Relaxed structures: P212121 BaSiO3(001) on R-3 ZnSnF6(11-20)

3 cells of BaSiO3(001) on 2 of ZnSnF6(11-20), with [1-10] along [2-201]; the film is strained by +3.5% and +2.1% in the plane and −1.9% along its normal. The learned potential PET-MAD placed the film on the substrate, for up to three pairs of terminations. DFT then relaxed up to 6 Å on each side of the interface, with the rest of the substrate held and the rest of the film rigid, and the same atoms of each slab alone.

The interface (18 Ba, 96 F, 54 O, 18 Si, 16 Sn and 16 Zn atoms), relaxed in r2SCAN+rVV10:
218
Lattice="0.9266 7.3637 0 -10.9695 0 0 0 0 51.2" pbc="T T F"
F -8.329 7.104 6.644
F -2.844 7.104 6.644
F -5.605 6.766 7.528
F -0.12 6.766 7.528
F -7.996 1.997 7.708
F -2.511 1.997 7.708
Sn -7.284 7.358 8.206
Sn -1.799 7.358 8.206
Zn -7.654 3.557 8.681
Zn -2.169 3.557 8.681
F -7.655 5.417 8.856
F -2.171 5.417 8.856
F -9.8 0.506 9.308
F -4.315 0.506 9.308
F -5.843 3.164 9.289
F -0.359 3.164 9.289
F -7.216 0.467 9.908
F -1.732 0.467 9.908
F -8.764 3.103 10.221
F -3.279 3.103 10.221
F -10.237 5.457 10.22
F -4.752 5.457 10.22
Zn -5.498 0.005 10.83
Zn -0.013 0.005 10.83
Sn -10.483 3.679 11.019
Sn -4.998 3.679 11.019
F -5.299 1.848 11.663
F 0.186 1.848 11.663
F -6.745 4.214 11.772
F -1.261 4.214 11.772
F -8.369 6.84 11.86
F -2.885 6.84 11.86
F -5.643 6.837 12.5
F -0.158 6.837 12.5
F -9.514 4.231 12.635
F -4.029 4.231 12.635
F -8.002 1.823 12.704
F -2.517 1.823 12.704
Sn -8.227 0 13.443
Sn -2.742 0 13.443
Zn -7.764 3.682 13.443
Zn -2.279 3.682 13.443
F -7.526 5.541 14.183
F -2.041 5.541 14.183
F -9.919 0.547 14.313
F -4.434 0.547 14.313
F -6.04 3.14 14.335
F -0.555 3.14 14.335
F -7.209 0.542 15.052
F -1.724 0.542 15.052
F -8.814 3.135 15.074
F -3.329 3.135 15.074
F -4.796 5.504 15.204
F 0.689 5.504 15.204
Zn -5.485 0 15.944
Zn 0 0 15.944
Sn -5.021 3.682 15.944
Sn 0.463 3.682 15.944
F -10.732 1.859 16.683
F -5.247 1.859 16.683
F -6.714 4.229 16.813
F -1.229 4.229 16.813
F -8.319 6.822 16.834
F -2.834 6.822 16.834
F -9.488 4.223 17.552
F -4.003 4.223 17.552
F -5.609 6.817 17.574
F -0.124 6.817 17.574
F -8.002 1.823 17.704
F -2.517 1.823 17.704
Sn -8.227 0 18.444
Sn -2.742 0 18.444
Zn -7.764 3.682 18.444
Zn -2.279 3.682 18.444
F -7.526 5.541 19.183
F -2.041 5.541 19.183
F -9.919 0.547 19.313
F -4.434 0.547 19.313
F -6.04 3.14 19.334
F -0.555 3.14 19.334
F -7.209 0.542 20.052
F -1.724 0.542 20.052
F -8.814 3.135 20.074
F -3.329 3.135 20.074
F -4.796 5.504 20.204
F 0.689 5.504 20.204
Zn -5.485 0 20.944
Zn 0 0 20.944
Sn -5.021 3.682 20.944
Sn 0.463 3.682 20.944
F -10.728 1.858 21.666
F -5.255 1.865 21.673
F -6.702 4.216 21.82
F -1.224 4.24 21.804
F -2.807 6.824 21.773
F -8.377 6.849 21.941
F -9.436 4.18 22.527
F -4.027 4.241 22.548
F -5.669 6.843 22.601
F -0.087 6.834 22.585
F -2.485 1.845 22.66
F -7.997 1.776 22.814
Sn -2.717 0.024 23.369
Zn -2.347 3.707 23.448
Zn -7.635 3.641 23.471
Sn -7.351 7.335 23.549
F -4.438 0.64 24.101
F -0.557 3.126 24.136
F -2.067 5.591 24.13
F -7.532 5.495 24.216
F -5.986 3.205 24.519
F -9.865 0.432 24.641
F -8.827 3.087 24.954
F -1.833 0.574 25.061
F -3.303 3.154 25.132
F 0.639 5.642 25.069
F -7.206 0.393 25.172
F -4.72 5.459 25.187
Sn 0.46 3.768 25.679
Zn -4.433 7.35 25.684
Sn -4.915 3.735 26.154
Zn 0.591 7.347 26.2
F -5.284 1.813 26.597
F 0.188 1.961 26.586
F -1.156 4.242 26.658
F -6.558 4.488 26.923
F -3.192 6.806 26.961
F -9.493 4.31 27.249
O -4.005 3.835 27.923
O 0.541 6.848 28.02
O -7.346 1.117 28.679
Ba -7.729 5.946 28.713
Ba -4.709 0.755 28.993
Ba -0.415 3.197 28.987
Si -4.448 4.374 29.401
Si -0.336 7.05 29.366
O -1.978 1.118 29.507
O -5.074 5.838 29.503
O -8.658 3.527 29.608
O -1.454 5.849 29.611
Si -8.154 1.998 29.718
O -9.58 1.156 30.005
O -5.529 3.26 29.966
O -3.187 4.194 30.456
O 0.62 6.772 30.701
Si -1.953 5.149 31.063
O -7.381 1.928 31.221
Si -10.011 0.282 31.341
Si -5.963 2.758 31.489
O -0.861 4.07 31.552
O -7.984 6.547 31.733
O -4.905 1.671 32.006
Ba -2.27 1.584 32.213
Ba -9.182 4.079 32.213
O -2.443 6.221 32.151
Ba -5.35 6.555 32.2
O -10.501 1.281 32.495
O -6.269 3.989 32.47
O -6.773 0.297 34.474
O -2.808 2.752 34.474
O -9.812 5.206 34.474
Ba -9.594 0.564 34.796
Ba -5.629 3.019 34.796
Ba -1.663 5.473 34.796
O -1.414 0.519 35.328
O -8.418 2.974 35.328
O -4.453 5.428 35.328
Si -1.98 1.998 35.623
Si -8.984 4.453 35.623
Si -5.019 6.907 35.623
O -4.641 0.517 35.992
O -0.676 2.971 35.992
O -7.68 5.426 35.992
O -2.81 1.992 37.068
O -9.814 4.446 37.068
O -5.849 6.901 37.068
Si -4.263 1.261 37.435
Si -0.298 3.715 37.435
Si -7.302 6.17 37.435
O -5.313 2.447 37.729
O -1.348 4.901 37.729
O -8.352 7.356 37.729
Ba -8.005 2.453 38.255
Ba -4.04 4.907 38.255
Ba -0.075 7.362 38.255
O -3.982 0.175 38.582
O -0.017 2.629 38.582
O -7.021 5.084 38.582
O -7.483 1.424 40.56
O -3.518 3.878 40.56
O 0.448 6.333 40.56
Ba -4.715 1.097 40.91
Ba -0.75 3.552 40.91
Ba -7.754 6.006 40.91
O -1.932 1.13 41.516
O -8.936 3.584 41.516
O -4.971 6.039 41.516
Si -8.334 2.099 41.739
Si -4.369 4.553 41.739
Si -0.403 7.008 41.739
O -9.617 1.086 42.044
O -5.651 3.541 42.044
O -1.686 5.996 42.044
O -7.499 2.098 43.178
O -3.534 4.553 43.178
O 0.432 7.007 43.178
Si -10.034 0.454 43.552
Si -6.069 2.909 43.552
Si -2.103 5.363 43.552
O -5.005 1.741 43.867
O -1.04 4.196 43.867
O -8.044 6.651 43.867
Ba -2.316 1.655 44.265
Ba -9.32 4.11 44.265
Ba -5.355 6.564 44.265
O -10.401 1.65 44.536
O -6.436 4.105 44.536
O -2.471 6.559 44.536

The strained slab of P212121 BaSiO3(001) alone (18 Ba, 54 O and 18 Si atoms), relaxed in r2SCAN+rVV10:
90
Lattice="0.9266 7.3637 0 -10.9695 0 0 0 0 30.24" pbc="T T F"
O -7.421 1.207 7.105
O -3.455 3.663 7.104
O 0.511 6.118 7.106
Ba -4.707 1.068 7.407
Ba -0.741 3.523 7.408
Ba -7.745 5.977 7.408
O -1.891 1.084 7.796
O -8.895 3.538 7.792
O -4.927 5.993 7.796
Si -8.323 2.063 8.1
Si -4.356 4.517 8.1
Si -0.391 6.972 8.101
O -9.685 1.141 8.471
O -5.718 3.595 8.47
O -1.752 6.048 8.472
O -7.568 2.15 9.604
O -3.601 4.6 9.604
O 0.363 7.058 9.606
Si -10.056 0.394 9.91
Si -6.09 2.848 9.909
Si -2.125 5.302 9.91
O -5.025 1.65 10.134
O -1.058 4.105 10.137
O -8.063 6.56 10.135
Ba -2.326 1.622 10.746
Ba -9.33 4.076 10.747
Ba -5.363 6.53 10.746
O -10.288 1.465 11.082
O -6.322 3.919 11.081
O -2.359 6.373 11.081
O -6.77 0.261 13.064
O -2.804 2.715 13.064
O -9.809 5.17 13.064
Ba -9.591 0.528 13.386
Ba -5.625 2.982 13.386
Ba -1.66 5.437 13.386
O -1.411 0.482 13.917
O -8.415 2.937 13.917
O -4.449 5.392 13.917
Si -1.977 1.962 14.213
Si -8.981 4.416 14.213
Si -5.016 6.871 14.213
O -4.638 0.48 14.582
O -0.673 2.935 14.582
O -7.677 5.39 14.582
O -2.807 1.955 15.658
O -9.811 4.41 15.658
O -5.846 6.864 15.658
Si -4.26 1.224 16.024
Si -0.295 3.679 16.024
Si -7.299 6.133 16.024
O -5.31 2.41 16.319
O -1.345 4.865 16.319
O -8.349 7.319 16.319
Ba -8.002 2.416 16.845
Ba -4.037 4.871 16.845
Ba -0.071 7.325 16.845
O -3.979 0.138 17.172
O -0.014 2.593 17.172
O -7.018 5.047 17.172
O -7.48 1.387 19.15
O -3.514 3.842 19.15
O 0.451 6.296 19.15
Ba -4.712 1.061 19.5
Ba -0.746 3.515 19.5
Ba -7.751 5.97 19.5
O -1.929 1.093 20.106
O -8.933 3.548 20.106
O -4.967 6.002 20.106
Si -8.331 2.062 20.329
Si -4.365 4.517 20.329
Si -0.4 6.971 20.329
O -9.613 1.05 20.634
O -5.648 3.504 20.634
O -1.683 5.959 20.634
O -7.496 2.062 21.768
O -3.531 4.516 21.768
O 0.435 6.971 21.768
Si -10.031 0.418 22.142
Si -6.065 2.872 22.142
Si -2.1 5.327 22.142
O -5.002 1.705 22.457
O -1.037 4.159 22.457
O -8.041 6.614 22.457
Ba -2.313 1.619 22.855
Ba -9.317 4.073 22.855
Ba -5.351 6.528 22.855
O -10.398 1.613 23.126
O -6.433 4.068 23.126
O -2.467 6.523 23.126
